Relaxed structures from a DFT study of Ni(NO) adsorbed on Ni(111)

They can include metastable forms and reference structures, such as a clean host or a free molecule. Learned potentials proposed many of the starting structures, and made any amorphous part.

A slab (NNi65O, net moment 38.5 μB), relaxed in rev-vdW-DF2 with the first 32 atoms held:
67
Lattice="9.8909 0 0 -4.9455 8.5658 0 0 0 22.5" pbc="T T F"
Ni 0 0 6
Ni 2.473 0 6
Ni 4.946 0 6
Ni 7.418 0 6
Ni -1.236 2.141 6
Ni 1.236 2.141 6
Ni 3.709 2.141 6
Ni 6.182 2.141 6
Ni -2.473 4.283 6
Ni 0 4.283 6
Ni 2.473 4.283 6
Ni 4.946 4.283 6
Ni -3.709 6.424 6
Ni -1.236 6.424 6
Ni 1.236 6.424 6
Ni 3.709 6.424 6
Ni 0 1.428 8.019
Ni 2.473 1.428 8.019
Ni 4.946 1.428 8.019
Ni 7.418 1.428 8.019
Ni -1.236 3.569 8.019
Ni 1.236 3.569 8.019
Ni 3.709 3.569 8.019
Ni 6.182 3.569 8.019
Ni -2.473 5.71 8.019
Ni 0 5.71 8.019
Ni 2.473 5.71 8.019
Ni 4.946 5.71 8.019
Ni -3.709 7.852 8.019
Ni -1.236 7.852 8.019
Ni 1.236 7.852 8.019
Ni 3.709 7.852 8.019
Ni 1.251 0.708 10.045
Ni 3.719 0.711 10.04
Ni 8.658 0.712 10.027
Ni 7.42 2.843 10.024
Ni 0.004 2.853 10.029
Ni 2.478 2.851 10.03
Ni 4.954 2.855 10.036
Ni -1.237 4.995 10.034
Ni 1.237 4.995 10.032
Ni 3.721 4.992 10.04
Ni 6.193 4.992 10.031
Ni -2.472 7.144 10.011
Ni 0.007 7.143 10.032
Ni 2.482 7.139 10.026
Ni 4.953 7.141 10.025
Ni 6.167 0.701 10.071
Ni 0.001 0.007 12.023
Ni -1.226 2.138 12.028
Ni 1.241 2.15 12.026
Ni 6.199 2.146 12.038
Ni 3.721 2.193 12.021
Ni 7.427 4.244 12.045
Ni 0.011 4.278 12.036
Ni 2.484 4.285 12.032
Ni -1.196 6.416 12.028
Ni 1.297 6.408 12.014
Ni 3.721 6.429 12.032
Ni 6.14 6.42 12.023
Ni 2.492 8.565 12.034
Ni 2.47 0.024 12.103
Ni 4.971 4.289 12.067
Ni 4.995 0.023 12.203
N -1.258 7.819 13.249
Ni -2.492 5.771 13.865
O -1.579 7.358 14.415

A slab (NNi65O, net moment 38.6 μB), relaxed in rev-vdW-DF2 with the first 32 atoms held:
67
Lattice="9.8909 0 0 -4.9455 8.5658 0 0 0 22.5" pbc="T T F"
Ni 0 0 6
Ni 2.473 0 6
Ni 4.946 0 6
Ni 7.418 0 6
Ni -1.236 2.141 6
Ni 1.236 2.141 6
Ni 3.709 2.141 6
Ni 6.182 2.141 6
Ni -2.473 4.283 6
Ni 0 4.283 6
Ni 2.473 4.283 6
Ni 4.946 4.283 6
Ni -3.709 6.424 6
Ni -1.236 6.424 6
Ni 1.236 6.424 6
Ni 3.709 6.424 6
Ni 0 1.428 8.019
Ni 2.473 1.428 8.019
Ni 4.946 1.428 8.019
Ni 7.418 1.428 8.019
Ni -1.236 3.569 8.019
Ni 1.236 3.569 8.019
Ni 3.709 3.569 8.019
Ni 6.182 3.569 8.019
Ni -2.473 5.71 8.019
Ni 0 5.71 8.019
Ni 2.473 5.71 8.019
Ni 4.946 5.71 8.019
Ni -3.709 7.852 8.019
Ni -1.236 7.852 8.019
Ni 1.236 7.852 8.019
Ni 3.709 7.852 8.019
Ni 1.236 0.709 10.027
Ni 3.712 0.713 10.023
Ni 0.001 2.851 10.037
Ni 2.478 2.853 10.024
Ni 4.952 2.853 10.033
Ni 7.422 2.854 10.039
Ni -1.229 4.996 10.046
Ni 1.238 4.98 10.007
Ni 6.188 4.993 10.038
Ni -2.472 7.133 10.036
Ni -0.011 7.141 10.007
Ni 2.49 7.143 9.994
Ni 6.196 0.702 10.059
Ni 8.65 0.707 10.054
Ni 3.712 5.009 10.059
Ni 4.942 7.13 10.053
Ni 1.261 6.431 11.925
Ni 0.044 0.018 12.026
Ni 4.91 0.018 12.018
Ni -1.228 2.146 12.04
Ni 1.242 2.138 12.028
Ni 3.716 2.14 12.027
Ni 6.188 2.148 12.037
Ni 2.478 4.236 12.02
Ni 4.962 4.276 12.037
Ni -3.695 6.418 12.038
Ni -2.468 8.565 12.027
Ni -2.461 4.283 12.059
Ni 0.001 4.263 12.072
Ni -1.248 6.426 12.069
Ni 7.427 0.023 12.172
Ni 3.741 6.413 12.174
N 2.383 7.081 13.246
Ni 0.246 5.854 13.86
O 1.847 6.774 14.38

A slab (NNi65O, net moment 38.9 μB), relaxed in rev-vdW-DF2 with the first 32 atoms held:
67
Lattice="9.8909 0 0 -4.9455 8.5658 0 0 0 22.5" pbc="T T F"
Ni 0 0 6
Ni 2.473 0 6
Ni 4.946 0 6
Ni 7.418 0 6
Ni -1.236 2.141 6
Ni 1.236 2.141 6
Ni 3.709 2.141 6
Ni 6.182 2.141 6
Ni -2.473 4.283 6
Ni 0 4.283 6
Ni 2.473 4.283 6
Ni 4.946 4.283 6
Ni -3.709 6.424 6
Ni -1.236 6.424 6
Ni 1.236 6.424 6
Ni 3.709 6.424 6
Ni 0 1.428 8.019
Ni 2.473 1.428 8.019
Ni 4.946 1.428 8.019
Ni 7.418 1.428 8.019
Ni -1.236 3.569 8.019
Ni 1.236 3.569 8.019
Ni 3.709 3.569 8.019
Ni 6.182 3.569 8.019
Ni -2.473 5.71 8.019
Ni 0 5.71 8.019
Ni 2.473 5.71 8.019
Ni 4.946 5.71 8.019
Ni -3.709 7.852 8.019
Ni -1.236 7.852 8.019
Ni 1.236 7.852 8.019
Ni 3.709 7.852 8.019
Ni 1.24 0.712 10.049
Ni 3.714 0.714 10.031
Ni 6.189 0.72 10.032
Ni 8.665 0.693 10.002
Ni 0.023 2.856 10.002
Ni 4.948 2.852 10.041
Ni 7.413 2.858 10.016
Ni -1.238 4.988 10.032
Ni 1.245 4.992 10.029
Ni 3.72 4.99 10.037
Ni 6.186 4.996 10.041
Ni -2.47 7.134 10.031
Ni 0.005 7.136 10.034
Ni 2.481 7.133 10.029
Ni 2.466 2.841 10.064
Ni 4.954 7.151 10.064
Ni -1.209 2.126 11.925
Ni 3.723 2.135 12.04
Ni 0.012 4.32 12.014
Ni 2.484 4.284 12.036
Ni -3.697 6.416 12.04
Ni -1.226 6.418 12.032
Ni 1.248 6.418 12.033
Ni 3.714 6.414 12.036
Ni -2.423 8.537 12.023
Ni 2.446 8.537 12.014
Ni 0.011 8.56 12.032
Ni 6.173 2.136 12.067
Ni -2.472 4.293 12.067
Ni 4.954 4.278 12.052
Ni 1.276 2.149 12.177
Ni 4.959 8.528 12.177
N -0.08 1.474 13.245
Ni 7.675 2.707 13.857
O -0.619 1.785 14.379

A slab (NNi65O, net moment 38.7 μB), relaxed in rev-vdW-DF2 with the first 32 atoms held:
67
Lattice="9.8909 0 0 -4.9455 8.5658 0 0 0 22.5" pbc="T T F"
Ni 0 0 6
Ni 2.473 0 6
Ni 4.946 0 6
Ni 7.418 0 6
Ni -1.236 2.141 6
Ni 1.236 2.141 6
Ni 3.709 2.141 6
Ni 6.182 2.141 6
Ni -2.473 4.283 6
Ni 0 4.283 6
Ni 2.473 4.283 6
Ni 4.946 4.283 6
Ni -3.709 6.424 6
Ni -1.236 6.424 6
Ni 1.236 6.424 6
Ni 3.709 6.424 6
Ni 0 1.428 8.019
Ni 2.473 1.428 8.019
Ni 4.946 1.428 8.019
Ni 7.418 1.428 8.019
Ni -1.236 3.569 8.019
Ni 1.236 3.569 8.019
Ni 3.709 3.569 8.019
Ni 6.182 3.569 8.019
Ni -2.473 5.71 8.019
Ni 0 5.71 8.019
Ni 2.473 5.71 8.019
Ni 4.946 5.71 8.019
Ni -3.709 7.852 8.019
Ni -1.236 7.852 8.019
Ni 1.236 7.852 8.019
Ni 3.709 7.852 8.019
Ni 1.231 0.709 10.03
Ni 3.72 0.709 10.018
Ni 6.193 0.707 10.025
Ni 8.661 0.709 10.034
Ni 2.473 2.849 10.038
Ni 4.955 2.846 10.022
Ni 0.003 2.853 10.035
Ni 1.235 4.994 10.03
Ni 3.715 4.996 10.03
Ni 6.193 4.986 10.028
Ni -2.467 7.137 10.006
Ni 2.473 7.132 10.031
Ni 4.945 7.139 10.027
Ni 7.43 2.871 10.071
Ni -1.243 4.999 10.063
Ni -0.013 7.123 10.053
Ni 4.973 0.008 12.021
Ni 2.513 0.077 11.988
Ni -1.214 2.103 12.037
Ni 3.724 2.146 12.028
Ni 6.184 2.11 12.029
Ni 4.917 4.245 12.004
Ni 0.029 4.266 12.023
Ni 2.472 4.28 12.032
Ni 1.239 6.416 12.028
Ni 3.709 6.415 12.033
Ni 6.168 6.38 11.996
Ni 2.486 8.551 12.03
Ni 1.24 2.136 12.057
Ni -1.238 6.46 12.145
Ni -4.939 8.556 12.079
Ni 7.427 4.188 12.171
N -2.538 6.188 13.458
Ni -3.417 7.738 13.865
O -2.592 5.017 13.999

A slab (NNi65O, net moment 38.6 μB), relaxed in rev-vdW-DF2 with the first 32 atoms held:
67
Lattice="9.8909 0 0 -4.9455 8.5658 0 0 0 22.5" pbc="T T F"
Ni 0 0 6
Ni 2.473 0 6
Ni 4.946 0 6
Ni 7.418 0 6
Ni -1.236 2.141 6
Ni 1.236 2.141 6
Ni 3.709 2.141 6
Ni 6.182 2.141 6
Ni -2.473 4.283 6
Ni 0 4.283 6
Ni 2.473 4.283 6
Ni 4.946 4.283 6
Ni -3.709 6.424 6
Ni -1.236 6.424 6
Ni 1.236 6.424 6
Ni 3.709 6.424 6
Ni 0 1.428 8.019
Ni 2.473 1.428 8.019
Ni 4.946 1.428 8.019
Ni 7.418 1.428 8.019
Ni -1.236 3.569 8.019
Ni 1.236 3.569 8.019
Ni 3.709 3.569 8.019
Ni 6.182 3.569 8.019
Ni -2.473 5.71 8.019
Ni 0 5.71 8.019
Ni 2.473 5.71 8.019
Ni 4.946 5.71 8.019
Ni -3.709 7.852 8.019
Ni -1.236 7.852 8.019
Ni 1.236 7.852 8.019
Ni 3.709 7.852 8.019
Ni 1.239 0.706 10.034
Ni 3.705 0.711 10.036
Ni 6.179 0.719 10.031
Ni 8.661 0.708 10.039
Ni -0.001 2.85 10.039
Ni 7.42 2.842 10.014
Ni 2.477 2.852 10.034
Ni -1.22 5.005 10.002
Ni 1.244 4.999 10.024
Ni 3.72 4.992 10.04
Ni 6.183 4.992 10.026
Ni -0.003 7.144 10.026
Ni 2.476 7.143 10.023
Ni 4.949 2.864 10.051
Ni -2.49 7.119 10.066
Ni 4.962 7.124 10.056
Ni -2.357 4.275 11.934
Ni 0.002 0.001 12.034
Ni 4.941 0.004 12.03
Ni 7.408 0.008 12.031
Ni 1.236 2.129 12.034
Ni 3.7 2.134 12.039
Ni 6.182 2.124 12.041
Ni 0.03 4.283 12.026
Ni 2.443 4.277 12.022
Ni -1.212 6.43 12.022
Ni 1.229 6.432 12.024
Ni 3.653 6.459 12.007
Ni -2.481 8.55 12.038
Ni 8.654 2.131 12.064
Ni 4.88 4.299 12.128
Ni 6.184 6.372 12.212
N 5.56 5.268 13.615
Ni 6.472 3.713 13.835
O 5.075 5.633 14.688
